Relaxed structures: Fm-3m LiF(100) on Fm-3m LiBr(110)

8 cells of LiF(100) on 3 of LiBr(110), with [011] along [001]; the film is strained by +2.9% and −3.0% in the plane and +0.2% along its normal. The learned potential PET-MAD placed the film on the substrate, for up to three pairs of terminations. DFT then relaxed up to 6 Å on each side of the interface, with the rest of the substrate held and the rest of the film rigid, and the same atoms of each slab alone.

The interface (30 Br, 72 F and 102 Li atoms), relaxed in r2SCAN+rVV10:
204
Lattice="0 5.4416 0 -11.5434 0 0 0 0 50.4" pbc="T T F"
Br -9.611 5.436 7.334
Br -5.763 5.436 7.334
Br -1.915 5.436 7.334
Li -9.616 2.721 7.708
Li -5.769 2.721 7.708
Li -1.921 2.721 7.708
Li -11.532 0.007 9.106
Li -7.684 0.007 9.106
Li -3.836 0.007 9.106
Br -11.54 2.724 9.333
Br -7.692 2.724 9.333
Br -3.844 2.724 9.333
Br -9.62 5.437 11.217
Br -5.773 5.437 11.217
Br -1.925 5.437 11.217
Li -9.618 2.723 11.304
Li -5.771 2.723 11.304
Li -1.923 2.723 11.304
Li -7.696 0 13.127
Li -3.848 0 13.127
Li 0 0 13.127
Br -7.696 2.721 13.127
Br -3.848 2.721 13.127
Br 0 2.721 13.127
Br -9.62 0 15.051
Br -5.772 0 15.051
Br -1.924 0 15.051
Li -9.62 2.721 15.051
Li -5.772 2.721 15.051
Li -1.924 2.721 15.051
Li -7.696 0 16.975
Li -3.848 0 16.975
Li 0 0 16.975
Br -7.696 2.721 16.975
Br -3.848 2.721 16.975
Br 0 2.721 16.975
Br -9.62 0 18.899
Br -5.772 0 18.899
Br -1.924 0 18.899
Li -9.62 2.721 18.899
Li -5.772 2.721 18.899
Li -1.924 2.721 18.899
Li -7.696 -0.001 20.753
Li -0.057 0 20.838
Br -11.539 2.718 20.791
Br -7.7 2.719 20.773
Br -3.849 2.718 20.79
Li -3.796 5.441 20.838
Li -9.63 2.718 22.724
Li -5.734 2.718 22.716
Li -1.925 2.717 22.763
Br -9.598 5.437 22.786
Br -5.8 5.437 22.762
Br -1.927 5.436 22.813
Br -7.657 2.716 24.479
Br -3.81 2.714 24.544
Br -0.041 2.713 24.533
Li -7.722 5.435 24.623
Li -11.335 5.427 24.659
Li -4.145 5.428 24.682
F -10.739 5.424 26.639
F -4.844 5.425 26.612
F -7.794 5.429 26.656
Li -6.376 3.996 27.043
Li -9.257 1.403 27.077
Li -6.376 1.411 27.053
Li -3.461 1.405 27.082
Li -0.609 1.405 27.084
Li -9.262 4.004 27.069
Li -3.466 3.994 27.075
Li -0.612 4 27.083
F -2.03 5.424 27.051
F -10.642 2.702 27.308
F -7.828 2.705 27.341
F -4.987 2.703 27.278
F -2.027 2.702 27.252
Li -2.039 5.422 29.05
F -9.251 1.286 29.131
F -6.37 1.289 29.121
F -3.504 1.315 29.122
F -0.576 1.313 29.133
Li -10.692 2.701 29.147
Li -4.937 2.703 29.129
Li -2.038 2.703 29.126
F -9.252 4.12 29.131
F -6.37 4.117 29.121
F -3.504 4.089 29.122
F -0.577 4.091 29.133
Li -7.814 2.705 29.159
Li -10.707 5.423 29.21
Li -7.809 5.424 29.207
Li -4.919 5.422 29.201
Li -9.26 1.34 31.135
Li -6.364 1.341 31.132
Li -3.475 1.338 31.116
Li -0.611 1.337 31.121
F -10.691 2.702 31.124
F -7.811 2.702 31.12
F -4.933 2.702 31.119
F -2.042 2.702 31.115
Li -9.26 4.065 31.135
Li -6.364 4.063 31.132
Li -3.475 4.066 31.116
Li -0.611 4.067 31.12
F -10.697 5.423 31.148
F -7.81 5.423 31.148
F -4.927 5.423 31.143
F -2.042 5.422 31.128
F -9.256 1.341 33.118
F -6.37 1.341 33.118
F -3.484 1.341 33.118
F -0.598 1.341 33.118
Li -10.698 2.701 33.118
Li -7.813 2.701 33.118
Li -4.927 2.701 33.118
Li -2.041 2.701 33.118
F -9.256 4.062 33.118
F -6.37 4.062 33.118
F -3.484 4.062 33.118
F -0.598 4.062 33.118
Li -10.698 5.422 33.118
Li -7.813 5.422 33.118
Li -4.927 5.422 33.118
Li -2.041 5.422 33.118
Li -9.256 1.341 35.104
Li -6.37 1.341 35.104
Li -3.484 1.341 35.104
Li -0.598 1.341 35.104
F -10.698 2.701 35.104
F -7.813 2.701 35.104
F -4.927 2.701 35.104
F -2.041 2.701 35.104
Li -9.256 4.062 35.104
Li -6.37 4.062 35.104
Li -3.484 4.062 35.104
Li -0.598 4.062 35.104
F -10.698 5.422 35.104
F -7.813 5.422 35.104
F -4.927 5.422 35.104
F -2.041 5.422 35.104
F -9.256 1.341 37.091
F -6.37 1.341 37.091
F -3.484 1.341 37.091
F -0.598 1.341 37.091
Li -10.698 2.701 37.091
Li -7.813 2.701 37.091
Li -4.927 2.701 37.091
Li -2.041 2.701 37.091
F -9.256 4.062 37.091
F -6.37 4.062 37.091
F -3.484 4.062 37.091
F -0.598 4.062 37.091
Li -10.698 5.422 37.091
Li -7.813 5.422 37.091
Li -4.927 5.422 37.091
Li -2.041 5.422 37.091
Li -9.256 1.341 39.077
Li -6.37 1.341 39.077
Li -3.484 1.341 39.077
Li -0.598 1.341 39.077
F -10.698 2.701 39.077
F -7.813 2.701 39.077
F -4.927 2.701 39.077
F -2.041 2.701 39.077
Li -9.256 4.062 39.077
Li -6.37 4.062 39.077
Li -3.484 4.062 39.077
Li -0.598 4.062 39.077
F -10.698 5.422 39.077
F -7.813 5.422 39.077
F -4.927 5.422 39.077
F -2.041 5.422 39.077
F -9.254 1.341 41.065
F -6.368 1.341 41.065
F -3.482 1.341 41.065
F -0.596 1.341 41.065
Li -10.695 2.703 41.074
Li -7.809 2.703 41.074
Li -4.923 2.703 41.074
Li -2.037 2.703 41.074
F -9.254 4.061 41.065
F -6.368 4.061 41.065
F -3.482 4.061 41.065
F -0.596 4.061 41.065
Li -10.695 5.424 41.074
Li -7.809 5.424 41.074
Li -4.923 5.424 41.074
Li -2.037 5.424 41.074
Li -9.255 1.338 43.008
Li -6.369 1.338 43.008
Li -3.483 1.338 43.008
Li -0.597 1.338 43.008
Li -9.255 4.059 43.008
Li -6.369 4.059 43.008
Li -3.483 4.059 43.008
Li -0.597 4.059 43.008
F -10.694 2.702 43.09
F -7.808 2.702 43.09
F -4.923 2.702 43.09
F -2.037 2.702 43.09
F -10.694 5.423 43.09
F -7.808 5.423 43.09
F -4.923 5.423 43.09
F -2.037 5.423 43.09

The strained slab of Fm-3m LiF(100) alone (72 F and 72 Li atoms), relaxed in r2SCAN+rVV10:
144
Lattice="0 5.4416 0 -11.5434 0 0 0 0 30.24" pbc="T T F"
F -10.7 2.697 7.149
F -7.814 2.698 7.149
F -4.927 2.698 7.149
F -2.042 2.698 7.148
F -10.699 5.418 7.149
F -7.814 5.419 7.149
F -4.928 5.419 7.149
F -2.042 5.418 7.148
Li -9.257 1.335 7.208
Li -6.37 1.337 7.207
Li -3.484 1.337 7.207
Li -0.597 1.338 7.208
Li -9.258 4.056 7.208
Li -6.373 4.058 7.208
Li -3.486 4.058 7.208
Li -0.603 4.057 7.208
Li -10.701 2.697 9.148
Li -7.815 2.698 9.149
Li -4.931 2.697 9.147
Li -2.045 2.696 9.149
Li -10.702 5.417 9.148
Li -7.816 5.42 9.147
Li -4.929 5.418 9.148
Li -2.044 5.419 9.149
F -9.257 1.337 9.16
F -6.371 1.338 9.16
F -3.484 1.338 9.16
F -0.599 1.337 9.16
F -9.257 4.058 9.16
F -6.371 4.059 9.16
F -3.485 4.059 9.16
F -0.599 4.059 9.16
Li -9.259 1.338 11.147
Li -6.374 1.339 11.148
Li -3.488 1.339 11.149
Li -0.602 1.338 11.147
F -10.7 2.698 11.147
F -7.815 2.699 11.147
F -4.928 2.699 11.147
F -2.043 2.699 11.147
Li -9.26 4.059 11.147
Li -6.374 4.061 11.146
Li -3.488 4.058 11.148
Li -0.602 4.059 11.147
F -10.7 5.419 11.147
F -7.814 5.42 11.147
F -4.929 5.419 11.147
F -2.043 5.42 11.147
F -9.259 1.339 13.136
F -6.373 1.339 13.136
F -3.487 1.339 13.136
F -0.601 1.339 13.136
Li -10.702 2.699 13.136
Li -7.816 2.699 13.136
Li -4.93 2.699 13.136
Li -2.044 2.699 13.136
F -9.259 4.06 13.136
F -6.373 4.06 13.136
F -3.487 4.06 13.136
F -0.601 4.06 13.136
Li -10.702 5.42 13.136
Li -7.816 5.42 13.136
Li -4.93 5.42 13.136
Li -2.044 5.42 13.136
Li -9.259 1.339 15.123
Li -6.373 1.339 15.123
Li -3.487 1.339 15.123
Li -0.601 1.339 15.123
F -10.702 2.699 15.123
F -7.816 2.699 15.123
F -4.93 2.699 15.123
F -2.044 2.699 15.123
Li -9.259 4.06 15.123
Li -6.373 4.06 15.123
Li -3.487 4.06 15.123
Li -0.601 4.06 15.123
F -10.702 5.42 15.123
F -7.816 5.42 15.123
F -4.93 5.42 15.123
F -2.044 5.42 15.123
F -9.259 1.339 17.109
F -6.373 1.339 17.109
F -3.487 1.339 17.109
F -0.601 1.339 17.109
Li -10.702 2.699 17.109
Li -7.816 2.699 17.109
Li -4.93 2.699 17.109
Li -2.044 2.699 17.109
F -9.259 4.06 17.109
F -6.373 4.06 17.109
F -3.487 4.06 17.109
F -0.601 4.06 17.109
Li -10.702 5.42 17.109
Li -7.816 5.42 17.109
Li -4.93 5.42 17.109
Li -2.044 5.42 17.109
Li -9.259 1.339 19.095
Li -6.373 1.339 19.095
Li -3.487 1.339 19.095
Li -0.601 1.339 19.095
F -10.702 2.699 19.095
F -7.816 2.699 19.095
F -4.93 2.699 19.095
F -2.044 2.699 19.095
Li -9.259 4.06 19.095
Li -6.373 4.06 19.095
Li -3.487 4.06 19.095
Li -0.601 4.06 19.095
F -10.702 5.42 19.095
F -7.816 5.42 19.095
F -4.93 5.42 19.095
F -2.044 5.42 19.095
F -9.257 1.338 21.084
F -6.371 1.338 21.084
F -3.485 1.338 21.084
F -0.599 1.338 21.084
Li -10.698 2.701 21.092
Li -7.812 2.701 21.092
Li -4.926 2.701 21.092
Li -2.04 2.701 21.092
F -9.257 4.059 21.084
F -6.371 4.059 21.084
F -3.485 4.059 21.084
F -0.599 4.059 21.084
Li -10.698 5.422 21.092
Li -7.812 5.422 21.092
Li -4.926 5.422 21.092
Li -2.04 5.422 21.092
Li -9.258 1.336 23.026
Li -6.372 1.336 23.026
Li -3.486 1.336 23.026
Li -0.6 1.336 23.026
Li -9.258 4.057 23.026
Li -6.372 4.057 23.026
Li -3.486 4.057 23.026
Li -0.6 4.057 23.026
F -10.697 2.699 23.108
F -7.811 2.699 23.108
F -4.926 2.699 23.108
F -2.04 2.699 23.108
F -10.697 5.42 23.108
F -7.811 5.42 23.108
F -4.926 5.42 23.108
F -2.04 5.42 23.108
